Relaxed structures from a DFT study of these cases:
- the reaction BuSH → SBu* + H* (by S-H scission; BuSH = butanethiol) on amorphous MoO3 with 4.1 OH per nm² (a model of molybdenum's native oxide)
- the reaction OH* + BuSH → SBu* + H2O (BuSH = butanethiol) on amorphous MoO3 with 4.1 OH per nm² (a model of molybdenum's native oxide)
- butanethiol adsorbed on amorphous MoO3 with 4.1 OH per nm² (a model of molybdenum's native oxide)

They can include metastable forms and reference structures, such as a clean host or a free molecule. Learned potentials proposed many of the starting structures, and made any amorphous part.

A slab (C4H16Mo24O75S), relaxed in r2SCAN+rVV10 with the first 43 atoms held:
120
Lattice="13 0 0 -6.5 11.2583 0 0 0 32.5" pbc="T T F"
O -2.15 4.494 6
O -0.95 9.185 7.228
O 8.567 1.091 7.396
Mo -2.117 4.834 7.626
O -1.539 6.527 7.747
O 6.435 5.624 7.984
O 9.152 5.327 8.115
O -0.499 4.086 8.322
O 10.257 3.019 8.43
O 5.812 8.746 8.506
O 2.169 2.164 8.592
O 3.189 4.625 8.637
Mo -1.074 8.255 8.609
O 0.763 7.199 8.722
Mo 8.962 1.84 8.828
O 2.924 8.847 8.979
O 7.749 3.328 9.081
Mo 7.602 5.463 9.164
O -2.623 8.65 9.317
O 4.824 2.537 9.488
Mo 2.947 3.269 9.6
O 0.022 9.267 9.84
O 9.829 0.616 9.915
O -0.38 1.605 9.936
O 7.693 7.056 9.885
Mo 1.635 8.255 9.87
Mo -0.29 3.282 9.985
O -5.095 9.765 10.029
O 7.378 1.193 10.089
Mo 6.277 8.704 10.109
O -2.503 11.09 10.23
Mo 6.331 2.698 10.397
O 1.331 3.843 10.587
O 6.424 4.612 10.554
O -1.199 6.78 10.633
O 5.244 7.024 10.683
O 5.21 9.742 10.908
Mo -3.538 9.984 10.949
O 9.081 5.018 10.977
O -1.529 3.874 11.064
O 2.178 7.141 11.236
O 3.85 4.557 11.278
O 2.118 9.838 11.312
O 3.034 2.051 11.45
Mo 9.031 0.249 11.622
O 9.084 2.448 11.701
Mo 4.907 5.763 11.884
O -2.717 8.585 11.972
O 5.976 2.448 12.057
Mo 9.676 4.039 12.276
Mo -1.51 7.233 12.26
O -4.09 10.901 12.344
O 7.091 8.256 12.358
O 10.329 0.192 12.666
O 7.544 0.511 12.844
O 0.161 7.74 12.768
O -2.138 5.746 12.936
O 0.856 2.06 13.025
Mo 2.752 1.692 13.135
O 6.128 5.127 13.094
O 3.917 6.669 13.073
Mo 1.946 7.067 13.214
O 11.097 3.105 13.512
O 4.578 0.71 13.573
O 8.608 4.391 13.61
O 1.483 5.579 13.845
O 3.359 3.071 13.879
Mo 6.284 1.161 13.974
Mo 7.06 8.371 14.094
Mo -0.519 2.277 14.254
O -1.878 8.003 14.432
O 2.209 8.185 14.484
O 6.557 2.852 14.622
O -4.508 9.141 14.709
O 5.659 9.264 14.67
O 2.176 0.744 14.881
O 11.967 0.745 14.915
Mo 6.743 4.735 14.888
O 7.168 6.709 14.855
H -2.249 10.688 14.858
H 2.867 9.506 15.062
O 6.577 0.233 15.338
O 3.329 10.33 15.389
O 0.053 3.244 15.534
O 5.331 4.941 15.746
O -2.45 10.359 15.756
H -0.82 4.64 15.947
H 8.517 6.854 15.917
Mo -2.453 8.355 16.025
O -1.541 5.286 16.141
O 8.015 4.612 16.203
O -3.599 6.805 16.346
Mo 4.895 10.434 16.312
Mo -4.358 11.034 16.403
O -6.099 10.676 16.617
O 10.179 2.931 16.674
Mo 9.874 4.61 16.839
O -1.17 8.086 17.05
H 10.691 1.432 17.185
O 4.871 9.081 17.297
O -3.814 9.297 17.306
O 10.952 0.514 17.471
O 2.509 0.878 17.603
H 7.079 6.144 17.796
H -4.423 8.797 17.941
H 6.06 3.846 18.137
O 9.816 4.918 18.494
H 5.674 6.983 18.453
H 4.595 4.654 18.652
C 6.608 6.484 18.718
C 5.533 4.226 19.019
S 7.64 7.801 19.445
H 4.637 2.307 19.491
H 8.736 7.043 19.641
C 6.374 5.322 19.668
C 5.241 3.077 19.973
H 7.339 4.907 19.979
H 6.166 2.611 20.322
H 5.88 5.687 20.574
H 4.694 3.428 20.852

A slab (C4H16Mo24O75S), relaxed in r2SCAN+rVV10 with the first 43 atoms held:
120
Lattice="13 0 0 -6.5 11.2583 0 0 0 32.5" pbc="T T F"
O -2.15 4.494 6
O -0.95 9.185 7.228
O 8.567 1.091 7.396
Mo -2.117 4.834 7.626
O -1.539 6.527 7.747
O 6.435 5.624 7.984
O 9.152 5.327 8.115
O -0.499 4.086 8.322
O 10.257 3.019 8.43
O 5.812 8.746 8.506
O 2.169 2.164 8.592
O 3.189 4.625 8.637
Mo -1.074 8.255 8.609
O 0.763 7.199 8.722
Mo 8.962 1.84 8.828
O 2.924 8.847 8.979
O 7.749 3.328 9.081
Mo 7.602 5.463 9.164
O -2.623 8.65 9.317
O 4.824 2.537 9.488
Mo 2.947 3.269 9.6
O 0.022 9.267 9.84
O 9.829 0.616 9.915
O -0.38 1.605 9.936
O 7.693 7.056 9.885
Mo 1.635 8.255 9.87
Mo -0.29 3.282 9.985
O -5.095 9.765 10.029
O 7.378 1.193 10.089
Mo 6.277 8.704 10.109
O -2.503 11.09 10.23
Mo 6.331 2.698 10.397
O 1.331 3.843 10.587
O 6.424 4.612 10.554
O -1.199 6.78 10.633
O 5.244 7.024 10.683
O 5.21 9.742 10.908
Mo -3.538 9.984 10.949
O 9.081 5.018 10.977
O -1.529 3.874 11.064
O 2.178 7.141 11.236
O 3.85 4.557 11.278
O 2.118 9.838 11.312
O 3.041 2.05 11.445
Mo 9.029 0.25 11.621
O 9.078 2.45 11.701
Mo 4.905 5.764 11.885
O -2.71 8.59 11.977
O 5.971 2.444 12.056
Mo 9.673 4.039 12.279
Mo -1.51 7.23 12.258
O -4.087 10.901 12.347
O 7.127 8.273 12.358
O 10.326 0.195 12.668
O 7.54 0.516 12.839
O 0.156 7.736 12.774
O -2.138 5.743 12.934
O 0.863 2.051 13.025
Mo 2.759 1.696 13.129
O 6.133 5.132 13.082
O 3.915 6.669 13.078
Mo 1.948 7.06 13.218
O 11.097 3.093 13.5
O 4.573 0.712 13.592
O 8.61 4.389 13.618
O 1.477 5.568 13.835
O 3.357 3.08 13.871
Mo 6.285 1.165 13.975
Mo 7.077 8.381 14.093
Mo -0.521 2.267 14.247
O -1.9 7.989 14.443
O 2.189 8.169 14.499
O 6.549 2.851 14.627
O 5.67 9.278 14.646
O 7.159 6.72 14.846
O -4.492 9.133 14.752
O 11.972 0.732 14.91
O 2.184 0.756 14.891
Mo 6.722 4.745 14.891
H -2.227 10.689 14.918
H 2.839 9.495 15.113
O 6.591 0.224 15.331
O 3.315 10.325 15.402
O 0.045 3.236 15.526
O 5.291 4.956 15.711
O -2.444 10.349 15.81
H -0.865 4.643 15.895
H 8.489 6.851 15.935
Mo -2.474 8.335 16.03
O -1.611 5.265 16.066
O 7.975 4.627 16.225
Mo 4.899 10.416 16.299
O -3.638 6.823 16.39
Mo -4.355 11.058 16.409
O 10.138 2.879 16.621
O -6.081 10.671 16.616
Mo 9.839 4.558 16.818
O -1.184 8.057 17.049
H 8.321 0.275 17.24
H 10.714 1.408 17.174
H 7.093 2.349 17.208
O 4.912 9.057 17.267
O -3.809 9.311 17.375
O 10.991 0.499 17.472
H 4.622 2.46 17.482
O 2.493 0.904 17.613
H 5.899 0.21 17.845
H -4.487 8.81 17.842
H 0.7 9.175 17.763
H 5.339 3.932 18.139
C 6.654 2.201 18.203
C 8.002 0.102 18.272
C 5.28 2.85 18.263
C 6.627 0.704 18.499
O 9.852 4.832 18.472
S 1.643 9.588 18.627
H 8.741 0.569 18.927
H 7.333 2.693 18.908
H 4.793 2.65 19.22
H 6.302 0.526 19.528

A slab (C4H16Mo24O75S), relaxed in r2SCAN+rVV10 with the first 43 atoms held:
120
Lattice="13 0 0 -6.5 11.2583 0 0 0 32.5" pbc="T T F"
O -2.15 4.494 6
O -0.95 9.185 7.228
O 8.567 1.091 7.396
Mo -2.117 4.834 7.626
O -1.539 6.527 7.747
O 6.435 5.624 7.984
O 9.152 5.327 8.115
O -0.499 4.086 8.322
O 10.257 3.019 8.43
O 5.812 8.746 8.506
O 2.169 2.164 8.592
O 3.189 4.625 8.637
Mo -1.074 8.255 8.609
O 0.763 7.199 8.722
Mo 8.962 1.84 8.828
O 2.924 8.847 8.979
O 7.749 3.328 9.081
Mo 7.602 5.463 9.164
O -2.623 8.65 9.317
O 4.824 2.537 9.488
Mo 2.947 3.269 9.6
O 0.022 9.267 9.84
O 9.829 0.616 9.915
O -0.38 1.605 9.936
O 7.693 7.056 9.885
Mo 1.635 8.255 9.87
Mo -0.29 3.282 9.985
O -5.095 9.765 10.029
O 7.378 1.193 10.089
Mo 6.277 8.704 10.109
O -2.503 11.09 10.23
Mo 6.331 2.698 10.397
O 1.331 3.843 10.587
O 6.424 4.612 10.554
O -1.199 6.78 10.633
O 5.244 7.024 10.683
O 5.21 9.742 10.908
Mo -3.538 9.984 10.949
O 9.081 5.018 10.977
O -1.529 3.874 11.064
O 2.178 7.141 11.236
O 3.85 4.557 11.278
O 2.118 9.838 11.312
O 3.038 2.052 11.451
Mo 9.028 0.25 11.621
O 9.079 2.451 11.707
Mo 4.91 5.762 11.884
O -2.717 8.585 11.971
O 5.973 2.445 12.055
Mo 9.676 4.041 12.278
Mo -1.509 7.234 12.26
O -4.09 10.901 12.344
O 7.078 8.249 12.362
O 10.328 0.196 12.662
O 7.539 0.503 12.842
O 0.161 7.738 12.771
O -2.136 5.746 12.935
O 0.857 2.065 13.013
Mo 2.753 1.691 13.135
O 6.135 5.127 13.089
O 3.92 6.668 13.074
Mo 1.95 7.069 13.214
O 11.104 3.11 13.501
O 4.574 0.713 13.578
O 8.617 4.401 13.619
O 3.354 3.071 13.882
O 1.488 5.583 13.85
Mo 6.285 1.155 13.976
Mo 7.037 8.368 14.097
Mo -0.513 2.283 14.245
O -1.893 8.006 14.43
O 2.211 8.191 14.481
O 6.582 2.843 14.613
O -4.533 9.144 14.71
O 5.632 9.259 14.67
O 2.154 0.74 14.877
O 11.975 0.744 14.897
Mo 6.744 4.732 14.89
O 7.14 6.71 14.867
H -2.259 10.691 14.86
H 2.846 9.53 15.033
O 6.574 0.225 15.338
O 3.306 10.362 15.351
O 0.063 3.246 15.525
O 5.313 4.904 15.722
O -2.467 10.358 15.756
H -0.811 4.669 15.92
H 8.497 6.858 15.964
Mo -2.46 8.355 16.027
O -1.541 5.307 16.105
O 7.996 4.624 16.219
Mo 4.864 10.459 16.286
O -3.604 6.801 16.355
Mo -4.382 11.025 16.395
O 10.181 2.932 16.564
O -6.123 10.66 16.618
Mo 9.88 4.607 16.799
O -1.166 8.098 17.041
H 10.674 1.471 17.123
O 4.801 9.12 17.294
O -3.829 9.29 17.301
O 10.929 0.555 17.427
H 6.044 6.942 17.505
O 2.479 0.868 17.599
H 3.818 5.721 17.676
H -4.468 8.776 17.894
H 4.657 4.431 18.511
O 9.858 4.842 18.461
H 6.904 5.738 18.481
C 6.281 6.634 18.525
C 4.103 5.363 18.67
H 2.217 4.347 19.007
H 6.455 8.901 19.24
C 5.015 6.392 19.33
S 7.352 7.899 19.292
H 4.474 7.338 19.437
C 2.854 5.086 19.495
H 2.266 5.997 19.631
H 5.285 6.066 20.339
H 3.112 4.705 20.485

A slab (C4H16Mo24O75S), relaxed in r2SCAN+rVV10 with the first 43 atoms held:
120
Lattice="13 0 0 -6.5 11.2583 0 0 0 32.5" pbc="T T F"
O -2.15 4.494 6
O -0.95 9.185 7.228
O 8.567 1.091 7.396
Mo -2.117 4.834 7.626
O -1.539 6.527 7.747
O 6.435 5.624 7.984
O 9.152 5.327 8.115
O -0.499 4.086 8.322
O 10.257 3.019 8.43
O 5.812 8.746 8.506
O 2.169 2.164 8.592
O 3.189 4.625 8.637
Mo -1.074 8.255 8.609
O 0.763 7.199 8.722
Mo 8.962 1.84 8.828
O 2.924 8.847 8.979
O 7.749 3.328 9.081
Mo 7.602 5.463 9.164
O -2.623 8.65 9.317
O 4.824 2.537 9.488
Mo 2.947 3.269 9.6
O 0.022 9.267 9.84
O 9.829 0.616 9.915
O -0.38 1.605 9.936
O 7.693 7.056 9.885
Mo 1.635 8.255 9.87
Mo -0.29 3.282 9.985
O -5.095 9.765 10.029
O 7.378 1.193 10.089
Mo 6.277 8.704 10.109
O -2.503 11.09 10.23
Mo 6.331 2.698 10.397
O 1.331 3.843 10.587
O 6.424 4.612 10.554
O -1.199 6.78 10.633
O 5.244 7.024 10.683
O 5.21 9.742 10.908
Mo -3.538 9.984 10.949
O 9.081 5.018 10.977
O -1.529 3.874 11.064
O 2.178 7.141 11.236
O 3.85 4.557 11.278
O 2.118 9.838 11.312
O 3.034 2.051 11.45
Mo 9.031 0.249 11.622
O 9.083 2.449 11.703
Mo 4.908 5.763 11.884
O -2.716 8.585 11.972
O 5.976 2.447 12.057
Mo 9.676 4.039 12.276
Mo -1.51 7.234 12.26
O -4.09 10.901 12.344
O 7.092 8.255 12.357
O 10.329 0.193 12.665
O 7.543 0.509 12.843
O 0.161 7.739 12.768
O -2.138 5.746 12.936
O 0.855 2.062 13.023
Mo 2.751 1.692 13.135
O 6.13 5.126 13.092
O 3.918 6.668 13.073
Mo 1.947 7.066 13.214
O 11.097 3.107 13.511
O 4.577 0.711 13.574
O 8.609 4.393 13.612
O 1.484 5.577 13.844
O 3.357 3.071 13.88
Mo 6.284 1.159 13.975
Mo 7.057 8.371 14.093
Mo -0.519 2.278 14.253
O -1.879 8.005 14.431
O 2.209 8.182 14.485
O 6.564 2.85 14.62
O -4.51 9.139 14.71
O 5.656 9.266 14.665
O 2.171 0.744 14.879
O 11.965 0.747 14.914
Mo 6.744 4.734 14.887
O 7.162 6.71 14.855
H -2.253 10.692 14.857
H 2.864 9.507 15.057
O 6.577 0.231 15.338
O 3.325 10.333 15.381
O 0.053 3.245 15.534
O 5.327 4.934 15.739
O -2.454 10.362 15.755
H -0.822 4.643 15.941
H 8.512 6.858 15.923
Mo -2.456 8.359 16.023
O -1.546 5.288 16.132
O 8.01 4.617 16.208
O -3.602 6.808 16.347
Mo 4.89 10.434 16.307
Mo -4.364 11.035 16.402
O -6.104 10.674 16.615
O 10.175 2.934 16.669
Mo 9.872 4.614 16.836
O -1.173 8.089 17.049
H 10.687 1.431 17.181
O 4.862 9.079 17.289
O -3.816 9.301 17.306
O 10.946 0.514 17.466
O 2.499 0.885 17.599
H 6.983 6.207 17.781
H -4.416 8.799 17.948
H 5.963 3.897 18.116
H 4.019 5.497 18.072
H 3.475 3.862 18.41
O 9.824 4.919 18.492
H 5.651 7.052 18.567
C 6.584 6.519 18.747
C 4.074 4.686 18.8
C 5.51 4.242 19.052
S 7.69 7.782 19.459
H 8.771 6.989 19.584
H 5.511 3.379 19.724
H 3.606 5.032 19.725
C 6.399 5.323 19.669
H 7.381 4.899 19.898
H 5.971 5.664 20.617

A slab (H6Mo24O75), relaxed in r2SCAN+rVV10 with the first 43 atoms held:
105
Lattice="13 0 0 -6.5 11.2583 0 0 0 32.5" pbc="T T F"
O -2.15 4.494 6
O -0.95 9.185 7.228
O 8.567 1.091 7.396
Mo -2.117 4.834 7.626
O -1.539 6.527 7.747
O 6.435 5.624 7.984
O 9.152 5.327 8.115
O -0.499 4.086 8.322
O 10.257 3.019 8.43
O 5.812 8.746 8.506
O 2.169 2.164 8.592
O 3.189 4.625 8.637
Mo -1.074 8.255 8.609
O 0.763 7.199 8.722
Mo 8.962 1.84 8.828
O 2.924 8.847 8.979
O 7.749 3.328 9.081
Mo 7.602 5.463 9.164
O -2.623 8.65 9.317
O 4.824 2.537 9.488
Mo 2.947 3.269 9.6
O 0.022 9.267 9.84
O 9.829 0.616 9.915
O -0.38 1.605 9.936
O 7.693 7.056 9.885
Mo 1.635 8.255 9.87
Mo -0.29 3.282 9.985
O -5.095 9.765 10.029
O 7.378 1.193 10.089
Mo 6.277 8.704 10.109
O -2.503 11.09 10.23
Mo 6.331 2.698 10.397
O 1.331 3.843 10.587
O 6.424 4.612 10.554
O -1.199 6.78 10.633
O 5.244 7.024 10.683
O 5.21 9.742 10.908
Mo -3.538 9.984 10.949
O 9.081 5.018 10.977
O -1.529 3.874 11.064
O 2.178 7.141 11.236
O 3.85 4.557 11.278
O 2.118 9.838 11.312
O 3.02 2.058 11.451
Mo 9.025 0.251 11.624
O 9.079 2.451 11.674
Mo 4.903 5.762 11.881
O -2.713 8.579 11.96
O 5.969 2.453 12.057
Mo 9.676 4.031 12.271
Mo -1.508 7.229 12.263
O 7.249 8.256 12.319
O -4.076 10.912 12.347
O 10.325 0.199 12.667
O 0.174 7.72 12.748
O 7.545 0.539 12.849
O -2.129 5.735 12.947
Mo 2.738 1.715 13.138
O 0.843 2.075 13.066
O 6.134 5.121 13.071
O 3.909 6.65 13.078
Mo 1.932 7.01 13.208
O 11.059 3.009 13.504
O 4.574 0.758 13.612
O 8.618 4.355 13.62
O 1.456 5.498 13.767
O 3.343 3.102 13.867
Mo 6.295 1.221 13.979
Mo 7.235 8.336 14.058
Mo -0.564 2.209 14.282
O -1.807 8.085 14.377
O 2.169 8.068 14.536
O 6.535 2.916 14.61
O 5.781 9.163 14.581
O -4.402 9.187 14.704
O 7.332 6.647 14.784
O 11.973 0.659 14.933
O 2.139 0.787 14.899
Mo 6.757 4.822 14.875
H -2.222 10.899 14.89
H 2.888 9.334 15.061
O 3.419 10.14 15.348
O 6.605 0.313 15.352
O -0.118 3.205 15.602
O 5.324 5.063 15.679
O -2.418 10.523 15.778
Mo -2.191 8.52 16.012
H -1.174 4.195 16.324
O 7.945 4.503 16.31
Mo 4.975 10.191 16.28
O 9.635 2.112 16.407
Mo -4.342 11.055 16.397
O -3.123 6.995 16.589
O -6.048 10.532 16.6
H -2.514 6.223 16.651
O -1.97 4.621 16.761
O -0.737 8.43 16.829
Mo 9.445 3.683 17.051
H 10.457 0.932 17.202
O 4.998 8.769 17.152
O -3.645 9.356 17.338
O 10.977 0.16 17.545
O 2.416 0.909 17.614
H -4.272 8.729 17.715
O 9.206 3.543 18.706

A slab (C4H14Mo24O74S), relaxed in r2SCAN+rVV10 with the first 43 atoms held:
117
Lattice="13 0 0 -6.5 11.2583 0 0 0 32.5" pbc="T T F"
O -2.15 4.494 6
O -0.95 9.185 7.228
O 8.567 1.091 7.396
Mo -2.117 4.834 7.626
O -1.539 6.527 7.747
O 6.435 5.624 7.984
O 9.152 5.327 8.115
O -0.499 4.086 8.322
O 10.257 3.019 8.43
O 5.812 8.746 8.506
O 2.169 2.164 8.592
O 3.189 4.625 8.637
Mo -1.074 8.255 8.609
O 0.763 7.199 8.722
Mo 8.962 1.84 8.828
O 2.924 8.847 8.979
O 7.749 3.328 9.081
Mo 7.602 5.463 9.164
O -2.623 8.65 9.317
O 4.824 2.537 9.488
Mo 2.947 3.269 9.6
O 0.022 9.267 9.84
O 9.829 0.616 9.915
O -0.38 1.605 9.936
O 7.693 7.056 9.885
Mo 1.635 8.255 9.87
Mo -0.29 3.282 9.985
O -5.095 9.765 10.029
O 7.378 1.193 10.089
Mo 6.277 8.704 10.109
O -2.503 11.09 10.23
Mo 6.331 2.698 10.397
O 1.331 3.843 10.587
O 6.424 4.612 10.554
O -1.199 6.78 10.633
O 5.244 7.024 10.683
O 5.21 9.742 10.908
Mo -3.538 9.984 10.949
O 9.081 5.018 10.977
O -1.529 3.874 11.064
O 2.178 7.141 11.236
O 3.85 4.557 11.278
O 2.118 9.838 11.312
O 3.012 2.045 11.456
Mo 9.053 0.249 11.622
O 9.156 2.434 11.626
Mo 4.904 5.766 11.911
O -2.74 8.562 11.96
O 5.979 2.435 12.054
Mo 9.69 4.026 12.243
Mo -1.518 7.221 12.267
O -4.094 10.894 12.347
O 7.066 8.257 12.438
O 10.376 0.205 12.646
O 0.162 7.729 12.725
O 7.61 0.579 12.866
O -2.141 5.712 12.932
O 0.814 1.988 13.043
Mo 2.802 1.679 13.142
O 6.093 5.177 13.092
O 3.865 6.689 13.094
Mo 1.939 7.02 13.196
O 11.143 3.059 13.506
O 4.553 0.742 13.572
O 8.584 4.233 13.569
O 1.421 5.519 13.739
O 3.292 3.109 13.866
Mo 6.295 1.187 13.977
Mo 7.247 8.158 14.157
Mo -0.489 2.294 14.268
O -1.831 8.014 14.386
O 2.101 8.113 14.538
O 6.437 2.848 14.642
O 7.694 6.509 14.685
O -4.461 9.177 14.652
H 2.806 9.224 14.792
O 2.15 0.788 14.904
H -2.227 10.778 14.874
Mo 6.951 4.705 14.991
O 3.516 10.008 14.994
O 5.765 8.727 15.065
O 11.854 0.802 15.152
O 6.56 0.205 15.304
O 0.099 3.37 15.42
O 5.563 5.201 15.787
O -2.443 10.428 15.761
Mo 5.023 10.354 15.87
Mo -2.232 8.38 16.044
H -1.463 4.491 16.23
O 8.053 4.298 16.265
O -2.415 4.604 16.362
H -2.831 5.925 16.45
Mo -4.324 11.018 16.383
O -3.196 6.919 16.546
O -6.048 10.516 16.506
O 9.037 1.743 16.673
O -0.788 8.265 16.887
O -3.679 9.305 17.333
Mo 9.59 3.185 17.381
O 4.5 10.257 17.444
O 2.405 0.854 17.623
H -4.312 8.701 17.737
H 0.051 4.235 17.855
S 11.632 2.341 18.147
C -0.42 3.795 18.739
O 8.729 3.583 18.78
H -2.035 5.213 18.919
H 0.168 6.412 18.99
H 0.382 3.368 19.345
C -1.199 4.839 19.519
C -0.311 6.023 19.895
H -1.881 7.512 19.897
H -1.64 4.388 20.412
H 0.494 5.683 20.554
C -1.101 7.138 20.565
H -0.458 7.979 20.825
H -1.586 6.786 21.479

A slab (C4H14Mo24O74S), relaxed in r2SCAN+rVV10 with the first 43 atoms held:
117
Lattice="13 0 0 -6.5 11.2583 0 0 0 32.5" pbc="T T F"
O -2.15 4.494 6
O -0.95 9.185 7.228
O 8.567 1.091 7.396
Mo -2.117 4.834 7.626
O -1.539 6.527 7.747
O 6.435 5.624 7.984
O 9.152 5.327 8.115
O -0.499 4.086 8.322
O 10.257 3.019 8.43
O 5.812 8.746 8.506
O 2.169 2.164 8.592
O 3.189 4.625 8.637
Mo -1.074 8.255 8.609
O 0.763 7.199 8.722
Mo 8.962 1.84 8.828
O 2.924 8.847 8.979
O 7.749 3.328 9.081
Mo 7.602 5.463 9.164
O -2.623 8.65 9.317
O 4.824 2.537 9.488
Mo 2.947 3.269 9.6
O 0.022 9.267 9.84
O 9.829 0.616 9.915
O -0.38 1.605 9.936
O 7.693 7.056 9.885
Mo 1.635 8.255 9.87
Mo -0.29 3.282 9.985
O -5.095 9.765 10.029
O 7.378 1.193 10.089
Mo 6.277 8.704 10.109
O -2.503 11.09 10.23
Mo 6.331 2.698 10.397
O 1.331 3.843 10.587
O 6.424 4.612 10.554
O -1.199 6.78 10.633
O 5.244 7.024 10.683
O 5.21 9.742 10.908
Mo -3.538 9.984 10.949
O 9.081 5.018 10.977
O -1.529 3.874 11.064
O 2.178 7.141 11.236
O 3.85 4.557 11.278
O 2.118 9.838 11.312
O 3.01 2.044 11.457
Mo 9.047 0.253 11.622
O 9.136 2.436 11.606
Mo 4.906 5.764 11.906
O -2.739 8.55 11.956
O 5.987 2.447 12.056
Mo 9.684 4.013 12.239
Mo -1.517 7.225 12.269
O -4.083 10.889 12.346
O 7.118 8.25 12.389
O 10.382 0.222 12.627
O 0.196 7.722 12.724
O 7.613 0.584 12.867
O -2.148 5.729 12.934
O 0.802 2.001 12.994
O 6.075 5.203 13.092
O 3.825 6.701 13.09
Mo 2.792 1.696 13.154
Mo 1.922 6.947 13.154
O 11.118 3.048 13.482
O 1.406 5.405 13.518
O 4.563 0.776 13.578
O 8.584 4.229 13.569
O 3.273 3.139 13.86
Mo 6.305 1.202 13.989
Mo 7.272 8.15 14.113
Mo -0.506 2.26 14.225
O -1.793 8.045 14.361
O -4.44 9.164 14.627
O 6.467 2.856 14.66
O 7.718 6.506 14.654
O 2.023 7.888 14.703
H 2.453 8.794 14.825
O 2.129 0.806 14.864
O 3.438 10.006 14.912
H -2.236 10.813 14.852
Mo 7.002 4.706 15.038
O 5.757 8.706 14.963
O 11.858 0.765 15.082
O 6.565 0.205 15.306
O 0.066 3.335 15.391
Mo 4.911 10.286 15.747
O -2.452 10.455 15.736
O 5.6 5.21 15.81
Mo -2.23 8.432 16.01
H -1.404 4.467 16.164
O 8.091 4.338 16.308
Mo -4.364 11.036 16.369
O 9.166 1.82 16.495
O -2.292 4.629 16.517
H -2.809 6.022 16.503
O -3.215 6.966 16.503
O -6.046 10.52 16.468
O -0.799 8.307 16.869
O -3.677 9.335 17.313
O 4.446 10.151 17.343
Mo 9.802 3.119 17.395
O 2.346 0.886 17.607
H -4.306 8.721 17.707
H -0.02 4.823 17.777
H 1.209 3.599 18.044
H 1.606 6.73 18.02
S 11.722 2.105 18.17
H 2.897 5.536 18.184
C 0.481 4.238 18.553
C 2.153 6.114 18.738
O 8.913 3.501 18.782
C -0.536 3.37 19.279
H 2.684 6.784 19.415
C 1.203 5.195 19.497
H -1.337 3.963 19.725
H 0.467 5.794 20.044
H -0.06 2.794 20.076
H 1.755 4.619 20.246

A slab (H6Mo24O75), relaxed in r2SCAN+rVV10 with the first 43 atoms held:
105
Lattice="13 0 0 -6.5 11.2583 0 0 0 32.5" pbc="T T F"
O -2.151 4.494 6
O -0.95 9.185 7.229
O 8.567 1.091 7.396
Mo -2.117 4.834 7.626
O -1.539 6.527 7.747
O 6.435 5.624 7.984
O 9.152 5.327 8.115
O -0.499 4.087 8.322
O 10.257 3.019 8.43
O 5.813 8.746 8.506
O 2.169 2.164 8.592
O 3.189 4.625 8.637
Mo -1.074 8.255 8.609
O 0.763 7.199 8.722
Mo 8.963 1.84 8.828
O 2.924 8.847 8.979
O 7.749 3.328 9.081
Mo 7.602 5.463 9.164
O -2.623 8.65 9.317
O 4.824 2.537 9.488
Mo 2.947 3.269 9.6
O 0.022 9.267 9.84
O 9.829 0.616 9.915
O -0.38 1.605 9.937
O 7.693 7.056 9.885
Mo 1.635 8.255 9.87
Mo -0.291 3.282 9.985
O -5.095 9.765 10.029
O 7.378 1.193 10.089
Mo 6.277 8.704 10.109
O -2.503 11.09 10.23
Mo 6.331 2.698 10.397
O 1.331 3.843 10.587
O 6.424 4.612 10.554
O -1.199 6.78 10.633
O 5.244 7.024 10.683
O 5.21 9.742 10.908
Mo -3.538 9.984 10.949
O 9.081 5.018 10.977
O -1.529 3.874 11.064
O 2.178 7.141 11.236
O 3.85 4.557 11.278
O 2.118 9.838 11.312
O 3.047 2.048 11.435
Mo 9.009 0.253 11.617
O 9.052 2.459 11.726
Mo 4.915 5.755 11.881
O -2.701 8.596 11.976
O 5.968 2.443 12.053
Mo 9.678 4.037 12.285
Mo -1.491 7.253 12.255
O -4.089 10.899 12.343
O 7.094 8.253 12.356
O 10.312 0.21 12.654
O 7.518 0.495 12.841
O 0.162 7.765 12.77
O 0.857 2.052 12.979
O -2.096 5.754 12.956
Mo 2.742 1.705 13.12
O 6.129 5.111 13.089
O 3.915 6.654 13.079
Mo 1.955 7.029 13.21
O 11.124 3.162 13.496
O 4.563 0.722 13.597
O 8.658 4.43 13.653
O 1.439 5.532 13.772
O 3.337 3.091 13.861
Mo 6.275 1.157 13.983
Mo 7.018 8.372 14.092
Mo -0.52 2.241 14.225
O -1.935 8.005 14.448
O 2.171 8.1 14.527
O 6.572 2.851 14.612
O 5.608 9.263 14.629
H -1.654 5.289 14.699
O 11.923 0.687 14.818
O -4.558 9.133 14.754
O 2.145 0.759 14.857
Mo 6.691 4.736 14.914
O 7.081 6.714 14.861
H -2.276 10.708 14.918
H 2.793 9.463 15.066
O 6.565 0.229 15.347
O 3.245 10.314 15.331
O 0.092 3.091 15.535
O 5.258 4.9 15.735
O -1.678 5.306 15.677
O -2.507 10.368 15.806
H 8.395 6.897 15.971
Mo -2.537 8.361 16.028
O 7.935 4.632 16.249
Mo 4.812 10.478 16.245
O 10.06 2.879 16.316
O -3.714 6.855 16.381
Mo -4.423 11.087 16.395
Mo 9.876 4.573 16.574
O -6.156 10.728 16.59
H 10.571 1.481 17.005
O -1.273 8.058 17.066
O 4.839 9.147 17.257
O 10.852 0.586 17.357
O -3.885 9.346 17.367
O 2.432 0.949 17.579
H -4.562 8.854 17.844
O 10.178 4.806 18.199
